Relaxed point defects in AlSi4NC4 (Pmc21)

Each is one defect in a periodic cell, named by the atoms that it adds and removes. Nearby atoms may have rearranged, and its site needn't be the most stable one. Unless it was free, the lattice is the bulk crystal's, which may come from another functional.

One interstitial Cu atom (Al24C96CuN24Si96, charge -1), loosely relaxed in r2SCAN:
241
Lattice="0 0 -10.084 9.2382 0 -5.042 0 -26.6812 0" pbc="T T T"
C 6.159 -3.666 -13.262
N 6.159 -24.81 -13.215
C 7.717 -22.22 -13.221
C 6.159 -19.556 -13.225
C 7.698 -16.889 -13.226
C 6.159 -14.23 -13.229
C 7.699 -11.573 -13.231
C 6.159 -8.92 -13.234
C 7.702 -6.275 -13.237
N 7.692 -0.911 -13.185
Al 7.744 -25.773 -12.74
Si 6.159 -23.1 -12.627
Si 4.618 -20.443 -12.59
Si 7.7 -20.443 -12.59
Si 6.159 -17.781 -12.599
Si 4.62 -15.117 -12.602
Si 7.698 -15.117 -12.602
Si 6.159 -12.456 -12.605
Si 7.699 -9.798 -12.608
Si 6.159 -7.142 -12.614
Si 7.701 -4.49 -12.626
Al 6.159 -1.824 -12.589
Al 9.218 -1.791 -12.533
N 4.45 -25.851 -10.915
N 7.866 -25.849 -10.913
C 6.159 -23.104 -10.749
C 3.07 -23.048 -10.718
C 1.541 -20.406 -10.707
C 4.624 -20.432 -10.697
C 7.693 -20.432 -10.697
C 3.083 -17.767 -10.704
C 6.159 -17.77 -10.703
C 9.235 -17.767 -10.704
C 1.542 -15.107 -10.707
C 4.62 -15.11 -10.706
C 7.698 -15.11 -10.706
C 3.08 -12.451 -10.708
C 6.159 -12.452 -10.709
C 1.54 -9.793 -10.712
C 4.62 -9.793 -10.712
C 7.698 -9.793 -10.712
C 3.079 -7.134 -10.716
C 6.159 -7.13 -10.716
C 1.551 -4.453 -10.72
C 4.616 -4.465 -10.725
C 7.702 -4.465 -10.725
N 6.16 -1.937 -10.692
N 1.538 -25.836 -10.622
N 3.115 -1.854 -10.596
N 9.205 -1.854 -10.597
Al 6.158 -25.079 -10.465
Al 3.097 -24.904 -10.078
Al 9.221 -24.903 -10.077
Si 1.54 -22.193 -10.1
Si 4.634 -22.239 -10.098
Si 7.684 -22.239 -10.098
Si 6.159 -19.552 -10.079
Si 0.006 -19.527 -10.083
Si 3.086 -19.549 -10.083
Si 9.232 -19.549 -10.083
Si 1.544 -16.883 -10.081
Si 4.621 -16.888 -10.081
Si 7.697 -16.888 -10.081
Si 0.001 -14.225 -10.082
Si 3.081 -14.226 -10.082
Si 6.159 -14.226 -10.083
Si 9.237 -14.226 -10.082
Si 1.54 -11.566 -10.084
Si 4.62 -11.565 -10.084
Si 7.698 -11.565 -10.084
Si 3.079 -8.905 -10.087
Si 6.159 -8.903 -10.087
Si 1.545 -6.239 -10.087
Si 4.617 -6.242 -10.089
Si 7.701 -6.242 -10.089
Si 0.015 -3.601 -10.062
Si 3.093 -3.577 -10.067
Si 6.159 -3.601 -10.094
Si 9.226 -3.577 -10.067
Al 0.062 -24.857 -10.011
Al 1.564 -0.923 -9.992
Al 4.716 -0.829 -10.038
Al 7.604 -0.831 -10.038
Cu 6.16 -26.267 -8.646
C 1.544 -22.213 -8.198
C 4.634 -22.246 -8.19
C 7.684 -22.247 -8.19
C 3.083 -19.552 -8.187
C 6.159 -19.556 -8.182
C 9.235 -19.552 -8.187
C -0.001 -19.548 -8.184
C 1.541 -16.889 -8.185
C 4.621 -16.889 -8.184
C 7.697 -16.889 -8.184
C 0 -14.23 -8.186
C 3.08 -14.23 -8.186
C 6.159 -14.229 -8.187
C 1.54 -11.574 -8.188
C 4.62 -11.572 -8.188
C 7.698 -11.573 -8.188
C 0.001 -8.921 -8.192
C 3.08 -8.919 -8.191
C 6.159 -8.917 -8.192
C 1.54 -6.271 -8.193
C 4.619 -6.268 -8.194
C 7.699 -6.268 -8.194
C 0.002 -3.636 -8.201
C 3.075 -3.635 -8.206
C 6.159 -3.635 -8.222
N 0.056 -24.769 -8.137
N 3.065 -24.811 -8.101
N 1.52 -0.846 -8.09
N 4.571 -0.849 -8.002
N 7.748 -0.848 -8.003
Si 3.079 -23.078 -7.552
Si 1.542 -20.434 -7.559
Si 4.619 -20.447 -7.556
Si 7.699 -20.447 -7.556
Si 0 -17.777 -7.557
Si 3.081 -17.778 -7.559
Si 6.159 -17.781 -7.556
Si 9.237 -17.778 -7.559
Si 1.54 -15.116 -7.56
Si 4.62 -15.117 -7.56
Si 7.698 -15.117 -7.56
Si 0 -12.457 -7.562
Si 3.08 -12.456 -7.562
Si 6.159 -12.456 -7.563
Si 1.541 -9.799 -7.566
Si 4.62 -9.796 -7.566
Si 7.699 -9.796 -7.566
Si 0.002 -7.144 -7.571
Si 3.079 -7.14 -7.571
Si 6.159 -7.138 -7.572
Si 1.538 -4.484 -7.58
Si 4.616 -4.479 -7.588
Si 7.702 -4.479 -7.588
Al 1.519 -25.754 -7.474
Si 0.014 -23.079 -7.536
Al 3.045 -1.804 -7.501
Al 6.159 -1.829 -7.478
Si 6.159 -23.058 -7.424
Al 4.479 -25.725 -7.278
Al 7.841 -25.725 -7.277
N 6.16 -24.809 -7.336
C 0.01 -23.047 -5.676
C 3.085 -23.035 -5.691
C 9.233 -23.034 -5.691
C 1.539 -20.406 -5.666
C 4.606 -20.388 -5.662
C 7.712 -20.388 -5.662
C 3.075 -17.753 -5.664
C 6.159 -17.758 -5.661
C 1.538 -15.107 -5.665
C 4.619 -15.106 -5.664
C 7.699 -15.106 -5.665
C -0.001 -12.452 -5.667
C 3.079 -12.451 -5.667
C 6.159 -12.45 -5.667
C 1.54 -9.794 -5.67
C 4.619 -9.791 -5.67
C 7.699 -9.791 -5.67
C 0.001 -7.134 -5.674
C 3.076 -7.128 -5.674
C 6.159 -7.127 -5.674
C 1.53 -4.453 -5.678
C 4.613 -4.453 -5.685
C 7.706 -4.454 -5.684
N 1.542 -25.837 -5.581
C 6.159 -22.916 -5.582
N 3.044 -1.888 -5.572
N 6.159 -1.886 -5.573
N 4.528 -25.862 -5.424
N 7.79 -25.863 -5.423
Al 6.159 -24.857 -5.18
Si 1.54 -22.192 -5.059
Al 3.018 -24.857 -4.97
Si 4.604 -22.16 -5.025
Si 7.713 -22.159 -5.025
Si 3.074 -19.527 -5.041
Si 6.159 -19.537 -5.041
Si 1.536 -16.883 -5.039
Si 4.618 -16.882 -5.039
Si 7.699 -16.882 -5.039
Si 3.079 -14.225 -5.04
Si 6.159 -14.224 -5.041
Si 1.54 -11.566 -5.042
Si 4.619 -11.564 -5.042
Si 7.699 -11.564 -5.042
Si 0.001 -8.905 -5.045
Si 3.078 -8.902 -5.045
Si 6.159 -8.902 -5.045
Si 1.535 -6.239 -5.045
Si 4.617 -6.241 -5.047
Si 7.701 -6.241 -5.046
Si 3.066 -3.601 -5.02
Si 6.16 -3.614 -5.026
Al 4.595 -0.977 -4.961
Al 7.723 -0.977 -4.961
Al 1.517 -0.924 -4.951
C 1.536 -22.213 -3.156
C 3.078 -8.921 -3.15
C 1.539 -6.27 -3.151
C 4.616 -6.275 -3.153
C 0.005 -3.634 -3.164
C 3.078 -3.636 -3.158
N 0.015 -24.812 -3.059
N 3.025 -24.767 -3.096
C 4.601 -22.22 -3.137
C 3.08 -19.548 -3.142
C 1.539 -16.889 -3.143
C 4.62 -16.889 -3.142
C -0.001 -14.23 -3.144
C 3.08 -14.23 -3.145
C 1.539 -11.574 -3.146
C 4.619 -11.574 -3.147
C 0 -8.919 -3.149
N 4.626 -0.911 -3.102
N 1.561 -0.846 -3.048
Al 4.574 -25.772 -2.658
Si 0.001 -23.078 -2.51
Si 3.066 -23.078 -2.495
Si 1.538 -20.434 -2.517
Si 3.08 -17.777 -2.515
Si 1.54 -15.116 -2.518
Si 0 -12.456 -2.52
Si 3.08 -12.457 -2.52
Si 1.539 -9.799 -2.524
Si 4.619 -9.798 -2.524
Si 0.001 -7.14 -2.529
Si 3.078 -7.144 -2.529
Si 1.542 -4.483 -2.538
Si 4.617 -4.49 -2.542
Al 0.035 -1.803 -2.459
Al 1.562 -25.754 -2.431
Al 3.101 -1.791 -2.448
C 0.004 -17.753 -0.622
C 0 -12.451 -0.624
C 0.003 -7.128 -0.632
N 0.036 -1.888 -0.53
Si 0.001 -8.903 -0.003

One interstitial Cu atom (Al24C96CuN24Si96, atomic moments summing to 0.3 μB), loosely relaxed in r2SCAN:
241
Lattice="0 0 -10.084 9.2382 0 -5.042 0 -26.6812 0" pbc="T T T"
C 7.699 -22.266 -13.249
C 6.16 -19.566 -13.242
C 7.699 -16.886 -13.24
C 6.156 -14.221 -13.236
C 7.699 -11.564 -13.234
C 6.16 -8.906 -13.235
C 7.699 -6.256 -13.235
C 6.16 -3.623 -13.245
N 6.158 -24.835 -13.13
N 7.699 -0.85 -13.129
Si 6.159 -23.106 -12.583
Si 7.699 -20.464 -12.626
Si 6.153 -17.774 -12.626
Si 7.699 -15.1 -12.619
Si 6.159 -12.447 -12.608
Si 7.699 -9.789 -12.61
Si 6.16 -7.132 -12.613
Si 7.699 -4.476 -12.623
Al 4.621 -25.768 -12.508
Al 7.699 -25.764 -12.508
Al 6.16 -1.793 -12.545
C 6.131 -17.754 -10.75
C 3.081 -23.076 -10.725
C 6.155 -23.074 -10.723
C 7.699 -20.461 -10.75
C 1.551 -20.437 -10.705
C 4.606 -20.44 -10.734
C 3.079 -17.772 -10.716
C 1.541 -15.102 -10.716
C 4.617 -15.101 -10.712
C 7.699 -15.087 -10.734
C 3.08 -12.439 -10.714
C 6.158 -12.441 -10.713
C 1.541 -9.779 -10.715
C 4.619 -9.779 -10.715
C 7.699 -9.781 -10.714
C 3.08 -7.115 -10.716
C 6.159 -7.116 -10.716
C 1.54 -4.44 -10.72
C 4.62 -4.44 -10.72
C 7.699 -4.44 -10.721
N 1.54 -25.847 -10.609
N 4.619 -25.847 -10.609
N 7.699 -25.845 -10.609
N 3.079 -1.861 -10.61
N 6.159 -1.861 -10.61
Si 1.545 -22.221 -10.101
Si 4.616 -22.216 -10.105
Si 7.699 -22.222 -10.113
Si 3.085 -19.55 -10.091
Si 6.141 -19.559 -10.14
Si 1.558 -16.871 -10.076
Si 4.614 -16.879 -10.098
Si 7.698 -16.861 -10.136
Si 0.004 -14.211 -10.084
Si 3.079 -14.214 -10.087
Si 6.16 -14.215 -10.09
Si 1.541 -11.554 -10.087
Si 4.619 -11.554 -10.088
Si 7.699 -11.557 -10.088
Si 3.08 -8.893 -10.088
Si 6.159 -8.895 -10.088
Si 1.54 -6.234 -10.087
Si 4.62 -6.234 -10.087
Si 7.699 -6.234 -10.087
Si 0 -3.591 -10.063
Si 3.08 -3.591 -10.063
Si 6.159 -3.591 -10.063
Al 0.001 -24.904 -10.023
Al 3.079 -24.906 -10.023
Al 6.157 -24.906 -10.024
Al 1.54 -0.933 -9.986
Al 4.619 -0.933 -9.986
Al 7.699 -0.932 -9.986
Cu 7.7 -18.669 -8.663
C 1.537 -22.254 -8.204
C 4.608 -22.258 -8.201
C 7.699 -22.288 -8.205
C 0 -19.566 -8.201
C 3.07 -19.563 -8.198
C 6.077 -19.617 -8.178
C 1.545 -16.881 -8.199
C 4.587 -16.871 -8.197
C 7.698 -16.794 -8.174
C 0.004 -14.221 -8.194
C 3.075 -14.214 -8.193
C 6.154 -14.21 -8.193
C 1.538 -11.559 -8.193
C 4.616 -11.557 -8.193
C 7.699 -11.559 -8.193
C -0.001 -8.906 -8.193
C 3.079 -8.904 -8.193
C 6.159 -8.905 -8.193
C 1.539 -6.256 -8.193
C 4.62 -6.256 -8.193
C 7.699 -6.256 -8.193
C 0 -3.623 -8.203
C 3.08 -3.624 -8.203
C 6.159 -3.623 -8.203
N 0.001 -24.835 -8.088
N 3.076 -24.839 -8.089
N 6.153 -24.842 -8.089
N 1.539 -0.853 -8.087
N 4.618 -0.854 -8.087
N 7.699 -0.852 -8.087
Si 1.541 -20.459 -7.577
Si 0.006 -17.774 -7.584
Si 3.064 -17.78 -7.565
Si 1.542 -15.107 -7.564
Si 4.61 -15.094 -7.566
Si 7.699 -15.066 -7.551
Si 0.001 -12.446 -7.566
Si 3.077 -12.44 -7.567
Si 6.156 -12.437 -7.567
Si 1.539 -9.786 -7.568
Si 4.618 -9.785 -7.568
Si 7.699 -9.786 -7.568
Si 0 -7.132 -7.571
Si 3.079 -7.131 -7.571
Si 6.159 -7.132 -7.571
Si 1.54 -4.476 -7.581
Si 4.62 -4.476 -7.581
Si 7.699 -4.476 -7.581
Al 1.539 -25.767 -7.466
Al 4.615 -25.77 -7.466
Al 7.699 -25.766 -7.466
Si 0 -23.105 -7.541
Si 3.073 -23.108 -7.542
Si 6.148 -23.117 -7.543
Si 7.698 -20.563 -7.492
Si 4.581 -20.474 -7.548
Si 6.066 -17.725 -7.491
Al 0 -1.793 -7.503
Al 3.079 -1.795 -7.503
Al 6.159 -1.794 -7.503
C 0.004 -23.075 -5.682
C 3.078 -23.077 -5.683
C 6.155 -23.072 -5.686
C 1.554 -20.44 -5.695
C 4.609 -20.437 -5.662
C 0.026 -17.755 -5.707
C 3.081 -17.773 -5.673
C 1.543 -15.101 -5.67
C 4.619 -15.102 -5.673
C 7.699 -15.091 -5.663
C 0.002 -12.441 -5.671
C 3.08 -12.439 -5.672
C 6.158 -12.439 -5.672
C 1.541 -9.779 -5.673
C 4.619 -9.779 -5.673
C 7.699 -9.78 -5.672
C 0 -7.116 -5.674
C 3.08 -7.115 -5.674
C 6.16 -7.116 -5.674
C 1.54 -4.44 -5.678
C 4.62 -4.44 -5.679
C 7.699 -4.44 -5.679
N 1.54 -25.847 -5.567
N 4.619 -25.847 -5.567
N 7.699 -25.844 -5.568
C 7.698 -20.443 -5.641
C 6.149 -17.764 -5.641
N 0 -1.861 -5.568
N 3.08 -1.862 -5.568
N 6.16 -1.861 -5.568
Si 1.544 -22.216 -5.063
Si 4.614 -22.221 -5.058
Si 0.02 -19.561 -5.099
Si 1.544 -16.88 -5.056
Al 0.002 -24.906 -4.982
Al 3.08 -24.906 -4.981
Al 6.158 -24.904 -4.981
Si 7.698 -22.238 -5.049
Si 3.075 -19.552 -5.048
Si 6.15 -19.556 -5.046
Si 4.603 -16.872 -5.035
Si 7.7 -16.871 -5.043
Si 0 -14.215 -5.048
Si 3.081 -14.213 -5.045
Si 6.156 -14.211 -5.042
Si 1.541 -11.553 -5.046
Si 4.619 -11.553 -5.045
Si 7.699 -11.557 -5.045
Si 0 -8.895 -5.046
Si 3.08 -8.893 -5.046
Si 6.159 -8.895 -5.046
Si 1.54 -6.234 -5.045
Si 4.62 -6.234 -5.045
Si 7.699 -6.234 -5.045
Si 0 -3.591 -5.021
Si 3.08 -3.591 -5.021
Si 6.16 -3.591 -5.021
Al 1.54 -0.934 -4.944
Al 4.62 -0.933 -4.944
Al 7.699 -0.931 -4.944
C 1.551 -22.258 -3.159
C 4.622 -22.254 -3.161
C 3.089 -19.564 -3.156
C 1.572 -16.871 -3.157
C 4.614 -16.881 -3.157
C 0.005 -14.21 -3.152
C 3.085 -14.214 -3.151
C 1.543 -11.557 -3.151
C 4.621 -11.559 -3.151
C 0.001 -8.905 -3.151
C 3.081 -8.904 -3.151
C 1.54 -6.256 -3.151
C 4.62 -6.256 -3.151
C 0 -3.623 -3.161
C 3.08 -3.624 -3.161
C 0.082 -19.617 -3.134
N 0.006 -24.842 -3.046
N 3.083 -24.838 -3.047
N 1.541 -0.854 -3.046
N 4.62 -0.853 -3.046
Si 0.012 -23.117 -2.502
Si 3.086 -23.108 -2.5
Si 1.578 -20.473 -2.507
Si 4.62 -20.458 -2.534
Si 3.095 -17.779 -2.523
Si 1.55 -15.094 -2.525
Si 4.618 -15.107 -2.522
Si 0.004 -12.437 -2.525
Si 3.083 -12.44 -2.525
Si 1.542 -9.785 -2.526
Si 4.62 -9.786 -2.526
Si 0.001 -7.132 -2.529
Si 3.08 -7.131 -2.529
Si 1.54 -4.476 -2.539
Si 4.62 -4.476 -2.539
Al 0 -1.794 -2.461
Al 3.081 -1.795 -2.461
Al 1.544 -25.77 -2.424
Si 0.094 -17.725 -2.449
C 0.003 -23.072 -0.644
C 0.012 -17.763 -0.598
C 0.002 -12.439 -0.63
C 0 -7.116 -0.632
N 0 -1.86 -0.526
Si 0.01 -19.555 -0.004
Si 0.001 -8.895 -0.004
